Relaxed structures: Fm-3m SrO(100) on Cmcm La3TaO7(001)

6 cells of SrO(100) on 2 of La3TaO7(001), with [011] along [010]; the film is strained by +3.4% and +2.3% in the plane and −1.2% along its normal. The learned potential PET-MAD placed the film on the substrate, for up to three pairs of terminations. DFT then relaxed up to 6 Å on each side of the interface, with the rest of the substrate held and the rest of the film rigid, and the same atoms of each slab alone.

The interface (30 La, 112 O, 42 Sr and 10 Ta atoms), relaxed in r2SCAN+rVV10:
194
Lattice="-4.2081 6.2433 0 -9.2628 -6.2433 0 0 0 48" pbc="T T F"
O -7.96 -5.176 6.544
O -8.208 -0.805 6.547
O -1.473 -0.805 6.547
O -5.433 1.067 6.544
O -8.528 2.657 6.513
O -1.793 2.657 6.513
La -8.605 -3.038 6.596
La -9.952 0.588 6.587
La -3.217 0.588 6.587
La -6.077 3.206 6.596
O -6.591 -2.692 8.078
O -11.026 -1.144 8.076
O -4.291 -1.144 8.076
O -4.063 3.551 8.078
Ta -4.654 -3.089 8.345
La -13.363 -0.158 8.28
La -6.628 -0.158 8.28
Ta -2.127 3.154 8.345
O -9.451 -3.385 8.716
O -9.322 1.249 8.711
O -2.587 1.249 8.711
O -6.924 2.858 8.716
La -7.554 -3.319 10.328
O -4.929 -2.681 10.318
O -7.805 -0.982 10.282
La -10.088 -0.487 10.329
La -3.353 -0.487 10.329
O -12.157 0.623 10.287
O -5.421 0.623 10.287
La -5.027 2.925 10.328
O -2.401 3.562 10.318
O -5.278 5.261 10.282
O -9.432 -3.503 11.966
O -9.212 1.186 11.966
O -2.477 1.186 11.966
O -6.905 2.741 11.966
Ta -4.631 -3.122 12.233
La -6.736 0 12.233
La 0 0 12.233
Ta -2.104 3.122 12.233
O -6.566 -2.741 12.499
O -10.994 -1.186 12.499
O -4.259 -1.185 12.499
O -4.039 3.503 12.499
O -8.168 -5.273 14.17
La -8.424 -2.955 14.17
O -8.046 -0.651 14.17
O -1.31 -0.651 14.17
La -10.098 0.456 14.17
La -3.362 0.456 14.17
O -5.641 0.97 14.17
O -8.567 2.717 14.17
O -1.831 2.717 14.17
La -5.897 3.288 14.17
O -6.566 -2.741 15.84
O -10.994 -1.186 15.84
O -4.259 -1.185 15.84
O -4.039 3.503 15.84
Ta -4.631 -3.122 16.107
La -6.736 0 16.107
La 0 0 16.107
Ta -2.104 3.122 16.107
O -9.432 -3.503 16.374
O -9.212 1.186 16.374
O -2.477 1.186 16.374
O -6.905 2.741 16.374
La -7.574 -3.288 18.044
O -4.904 -2.717 18.044
O -7.83 -0.97 18.044
La -10.108 -0.456 18.044
La -3.373 -0.456 18.044
O -12.161 0.651 18.044
O -5.425 0.651 18.044
La -5.047 2.955 18.044
O -2.377 3.527 18.044
O -5.303 5.273 18.044
O -2.439 1.208 19.686
O -6.94 2.709 19.686
O -9.406 -3.47 19.795
O -9.248 1.173 19.799
La -13.422 -0.004 19.944
La -6.757 -0.039 19.942
Ta -11.342 -3.1 20.014
Ta -4.661 -3.133 20.014
O -4.252 -1.181 20.222
O -4.043 3.505 20.222
O -6.585 -2.706 20.251
O -11.018 -1.154 20.252
O -1.289 -0.649 21.846
La -3.357 0.477 21.831
O -5.653 0.95 21.844
La -5.917 3.289 21.828
O -8.592 2.831 21.94
O -1.918 2.777 21.939
O -8.131 -5.297 21.969
O -8.039 -0.693 21.97
La -8.401 -2.997 22.07
La -10.067 0.422 22.069
O -4.181 -1.093 23.606
O -4.149 3.425 23.596
La -0.149 -0.043 23.717
La -6.629 0.11 23.715
Ta -4.503 -2.986 23.947
O -6.424 -2.547 23.876
O -11.231 -1.254 23.878
Ta -2.275 3.047 23.947
O -2.46 1.041 23.963
O -6.784 2.696 23.962
O -9.57 -3.687 24.064
O -8.995 1.253 24.064
Sr -3.404 -0.16 25.823
Sr -5.31 3.093 25.821
O -4.26 -2.709 25.941
O -2.626 2.924 25.94
O -5.97 0.451 26.091
O -4.909 5.695 26.092
Sr -6.702 -2.223 26.342
Sr -11.428 -0.868 26.342
Sr -9.425 -4.045 26.419
Sr -8.713 0.974 26.416
O -7.037 -4.684 26.597
O -9.02 -1.48 26.597
O -3.367 -0.006 28.681
Sr -5.923 0.534 28.708
O -5.467 3.118 28.684
Sr -5.009 5.689 28.708
Sr -3.865 -2.583 28.779
Sr -2.892 2.612 28.781
Sr -6.959 -4.673 28.945
O -9.619 -4.155 28.883
O -6.414 -2.073 28.86
Sr -9.058 -1.545 28.945
O -11.671 -1.077 28.86
O -8.539 1.113 28.882
O -6.952 -4.675 31.361
Sr -9.548 -4.155 31.361
O -3.864 -2.594 31.361
Sr -6.46 -2.074 31.361
O -9.056 -1.554 31.361
Sr -11.652 -1.033 31.361
O -0.777 -0.513 31.361
Sr -3.373 0.007 31.361
O -5.968 0.527 31.361
Sr -8.564 1.048 31.361
O -2.881 2.609 31.361
Sr -5.477 3.129 31.361
Sr -6.952 -4.675 33.904
O -9.548 -4.155 33.904
Sr -3.864 -2.594 33.904
O -6.46 -2.074 33.904
Sr -9.056 -1.554 33.904
O -11.652 -1.033 33.904
Sr -0.777 -0.513 33.904
O -3.373 0.007 33.904
Sr -5.968 0.527 33.904
O -8.564 1.048 33.904
Sr -2.881 2.609 33.904
O -5.477 3.129 33.904
O -6.952 -4.675 36.447
Sr -9.548 -4.155 36.447
O -3.864 -2.594 36.447
Sr -6.46 -2.074 36.447
O -9.056 -1.554 36.447
Sr -11.652 -1.033 36.447
O -0.777 -0.513 36.447
Sr -3.373 0.007 36.447
O -5.968 0.527 36.447
Sr -8.564 1.048 36.447
O -2.881 2.609 36.447
Sr -5.477 3.129 36.447
Sr -6.95 -4.674 38.992
O -9.553 -4.158 38.997
Sr -3.862 -2.593 38.992
O -6.465 -2.077 38.997
Sr -9.054 -1.552 38.992
O -11.657 -1.037 38.997
Sr -0.775 -0.512 38.992
O -3.378 0.004 38.997
Sr -5.967 0.529 38.992
O -8.569 1.044 38.997
Sr -2.879 2.61 38.992
O -5.482 3.126 38.997
O -6.954 -4.685 41.442
O -3.867 -2.604 41.442
O -9.058 -1.563 41.442
O -0.779 -0.523 41.442
O -5.971 0.518 41.442
O -2.883 2.599 41.442
Sr -9.55 -4.157 41.497
Sr -6.462 -2.076 41.497
Sr -11.654 -1.036 41.497
Sr -3.375 0.005 41.497
Sr -8.566 1.045 41.497
Sr -5.479 3.127 41.497

The strained slab of Fm-3m SrO(100) alone (42 O and 42 Sr atoms), relaxed in r2SCAN+rVV10:
84
Lattice="-4.2081 6.2433 0 -9.2628 -6.2433 0 0 0 28.8" pbc="T T F"
Sr -9.546 -4.153 6.817
Sr -6.459 -2.072 6.817
Sr -11.65 -1.031 6.817
Sr -3.371 0.009 6.817
Sr -8.563 1.05 6.817
Sr -5.475 3.131 6.817
O -6.95 -4.677 6.867
O -3.863 -2.596 6.867
O -9.054 -1.555 6.867
O -0.775 -0.515 6.867
O -5.967 0.526 6.867
O -2.879 2.607 6.867
Sr -6.95 -4.673 9.321
O -9.546 -4.154 9.296
Sr -3.863 -2.592 9.321
O -6.459 -2.072 9.296
Sr -9.054 -1.551 9.321
O -11.65 -1.032 9.296
Sr -0.775 -0.511 9.321
O -3.371 0.009 9.296
Sr -5.967 0.53 9.321
O -8.563 1.049 9.296
Sr -2.879 2.611 9.321
O -5.475 3.13 9.296
O -6.949 -4.672 11.857
Sr -9.545 -4.152 11.857
O -3.862 -2.591 11.857
Sr -6.458 -2.071 11.857
O -9.053 -1.551 11.857
Sr -11.649 -1.03 11.857
O -0.774 -0.51 11.857
Sr -3.37 0.01 11.857
O -5.966 0.53 11.857
Sr -8.562 1.051 11.857
O -2.878 2.612 11.857
Sr -5.474 3.132 11.857
Sr -6.949 -4.672 14.4
O -9.545 -4.152 14.4
Sr -3.862 -2.591 14.4
O -6.458 -2.071 14.4
Sr -9.053 -1.551 14.4
O -11.649 -1.03 14.4
Sr -0.774 -0.51 14.4
O -3.37 0.01 14.4
Sr -5.966 0.53 14.4
O -8.562 1.051 14.4
Sr -2.878 2.612 14.4
O -5.474 3.132 14.4
O -6.949 -4.672 16.943
Sr -9.545 -4.152 16.943
O -3.862 -2.591 16.943
Sr -6.458 -2.071 16.943
O -9.053 -1.551 16.943
Sr -11.649 -1.03 16.943
O -0.774 -0.51 16.943
Sr -3.37 0.01 16.943
O -5.966 0.53 16.943
Sr -8.562 1.051 16.943
O -2.878 2.612 16.943
Sr -5.474 3.132 16.943
Sr -6.947 -4.671 19.489
O -9.55 -4.155 19.494
Sr -3.86 -2.59 19.489
O -6.463 -2.074 19.494
Sr -9.052 -1.549 19.489
O -11.654 -1.034 19.494
Sr -0.772 -0.509 19.489
O -3.375 0.007 19.494
Sr -5.964 0.532 19.489
O -8.567 1.047 19.494
Sr -2.876 2.613 19.489
O -5.479 3.128 19.494
O -6.952 -4.682 21.938
O -3.864 -2.601 21.938
O -9.056 -1.561 21.938
O -0.776 -0.52 21.938
O -5.968 0.521 21.938
O -2.88 2.602 21.938
Sr -9.547 -4.154 21.993
Sr -6.46 -2.073 21.993
Sr -11.651 -1.033 21.993
Sr -3.372 0.008 21.993
Sr -8.564 1.048 21.993
Sr -5.476 3.129 21.993

The interface (30 La, 112 O, 42 Sr and 10 Ta atoms), relaxed in r2SCAN+rVV10:
194
Lattice="-4.2081 6.2433 0 -9.2628 -6.2433 0 0 0 50.4" pbc="T T F"
O -9.265 1.31 7.543
O -2.53 1.31 7.543
O -9.532 -3.408 7.553
O -7.004 2.835 7.553
La -13.352 -0.172 7.845
La -6.617 -0.172 7.845
O -6.568 -2.549 7.97
O -11.167 -1.118 7.978
O -4.432 -1.118 7.978
Ta -8.837 3.112 7.955
Ta -2.101 3.112 7.955
O -4.041 3.694 7.97
O -8.174 -5.349 9.643
La -8.291 -3.019 9.567
O -7.965 -0.669 9.637
O -1.229 -0.669 9.637
La -10.086 0.312 9.566
La -3.351 0.312 9.566
O -5.647 0.894 9.643
La -5.764 3.225 9.567
O -8.587 2.718 9.763
O -1.851 2.718 9.763
O -6.55 -2.727 11.408
O -11.006 -1.199 11.403
O -4.271 -1.199 11.403
O -4.023 3.517 11.408
La -6.71 -0.038 11.654
Ta -8.818 3.091 11.707
Ta -2.082 3.091 11.707
La -4.183 6.205 11.654
O -9.42 -3.518 11.905
O -9.203 1.169 11.911
O -2.468 1.169 11.911
O -6.893 2.725 11.905
La -7.574 -3.288 13.594
O -4.904 -2.717 13.594
O -7.83 -0.97 13.594
La -10.108 -0.456 13.594
La -3.373 -0.456 13.594
O -12.161 0.651 13.594
O -5.425 0.651 13.594
La -5.047 2.955 13.594
O -2.377 3.527 13.594
O -5.303 5.273 13.594
O -9.432 -3.503 15.264
O -9.212 1.186 15.264
O -2.477 1.186 15.264
O -6.905 2.741 15.264
Ta -4.631 -3.122 15.531
La -6.736 0 15.531
La 0 0 15.531
Ta -2.104 3.122 15.531
O -6.566 -2.741 15.797
O -10.994 -1.186 15.797
O -4.259 -1.185 15.797
O -4.039 3.503 15.797
O -8.168 -5.273 17.468
La -8.424 -2.955 17.468
O -8.046 -0.651 17.468
O -1.31 -0.651 17.468
La -10.098 0.456 17.468
La -3.362 0.456 17.468
O -5.641 0.97 17.468
O -8.567 2.717 17.468
O -1.831 2.717 17.468
La -5.897 3.288 17.468
O -6.566 -2.741 19.139
O -10.994 -1.186 19.139
O -4.259 -1.185 19.139
O -4.039 3.503 19.139
Ta -4.631 -3.122 19.405
La -6.736 0 19.405
La 0 0 19.405
Ta -2.104 3.122 19.405
O -9.432 -3.503 19.672
O -9.212 1.186 19.672
O -2.477 1.186 19.672
O -6.905 2.741 19.672
La -7.54 -3.325 21.319
O -4.884 -2.657 21.325
La -10.085 -0.501 21.32
La -3.349 -0.493 21.316
La -5.021 2.919 21.315
O -2.441 3.53 21.325
O -7.775 -0.938 21.363
O -12.211 0.612 21.363
O -5.369 0.634 21.354
O -5.308 5.216 21.354
O -9.436 -3.17 22.848
O -9.516 1.312 22.848
O -2.318 1.203 23.034
O -6.978 2.602 23.03
Ta -11.328 -3.078 23.295
Ta -4.684 -3.142 23.295
La -6.535 -0.128 23.328
La -4.164 6.014 23.327
O -6.594 -2.589 23.511
O -11.126 -1.1 23.509
O -4.203 -1.198 23.577
O -4.049 3.446 23.579
O -8.164 -5.261 25.113
La -8.414 -2.961 25.06
O -8.055 -0.649 25.113
La -10.095 0.446 25.058
O -10.907 -3.373 25.177
La -3.08 0.669 25.165
O -8.774 2.6 25.176
La -6.193 3.109 25.158
O -1.493 -0.89 25.347
O -5.348 1.049 25.349
Sr -8.793 -5.75 27.432
Sr -7.353 -0.238 27.424
O -8.08 -2.927 27.46
O -10.249 0.154 27.461
Sr -5.342 -3.317 27.586
Sr -10.907 -2.527 27.588
O -2.137 1.175 27.711
O -7.013 2.428 27.711
Sr -2.386 -1.334 27.912
O -4.894 -0.894 27.851
Sr -4.593 1.721 27.913
O -4.058 4.21 27.853
O -8.62 -5.543 30.117
O -5.501 -3.49 30.143
Sr -8.111 -2.952 30.054
O -10.686 -2.444 30.143
O -7.611 -0.324 30.115
Sr -10.203 0.176 30.055
Sr -1.903 1.239 30.239
Sr -7.157 2.238 30.239
O -2.395 -1.364 30.292
Sr -5.059 -0.884 30.266
O -4.559 1.718 30.292
Sr -4.005 4.366 30.267
Sr -8.598 -5.548 32.739
Sr -5.511 -3.467 32.739
O -8.107 -2.946 32.739
Sr -10.702 -2.426 32.739
Sr -2.423 -1.385 32.739
O -5.019 -0.865 32.739
Sr -7.615 -0.345 32.739
O -10.21 0.175 32.739
O -1.931 1.216 32.739
Sr -4.527 1.736 32.739
O -7.123 2.256 32.739
O -4.035 4.338 32.739
O -8.598 -5.548 35.281
O -5.511 -3.467 35.281
Sr -8.107 -2.946 35.281
O -10.702 -2.426 35.281
O -2.423 -1.385 35.281
Sr -5.019 -0.865 35.281
O -7.615 -0.345 35.281
Sr -10.21 0.175 35.281
Sr -1.931 1.216 35.281
O -4.527 1.736 35.281
Sr -7.123 2.256 35.281
Sr -4.035 4.338 35.281
Sr -8.598 -5.548 37.824
Sr -5.511 -3.467 37.824
O -8.107 -2.946 37.824
Sr -10.702 -2.426 37.824
Sr -2.423 -1.385 37.824
O -5.019 -0.865 37.824
Sr -7.615 -0.345 37.824
O -10.21 0.175 37.824
O -1.931 1.216 37.824
Sr -4.527 1.736 37.824
O -7.123 2.256 37.824
O -4.035 4.338 37.824
O -8.603 -5.551 40.375
O -5.516 -3.47 40.375
Sr -8.105 -2.945 40.37
O -10.707 -2.429 40.375
O -2.428 -1.389 40.375
Sr -5.017 -0.864 40.37
O -7.62 -0.348 40.375
Sr -10.209 0.177 40.37
Sr -1.93 1.217 40.37
O -4.532 1.733 40.375
Sr -7.121 2.258 40.37
Sr -4.034 4.339 40.37
O -8.109 -2.956 42.819
O -5.021 -0.875 42.819
O -10.213 0.165 42.819
O -1.933 1.206 42.819
O -7.125 2.247 42.819
O -4.038 4.328 42.819
Sr -8.6 -5.55 42.874
Sr -5.513 -3.469 42.874
Sr -10.704 -2.428 42.874
Sr -2.425 -1.388 42.874
Sr -7.617 -0.347 42.874
Sr -4.529 1.734 42.874
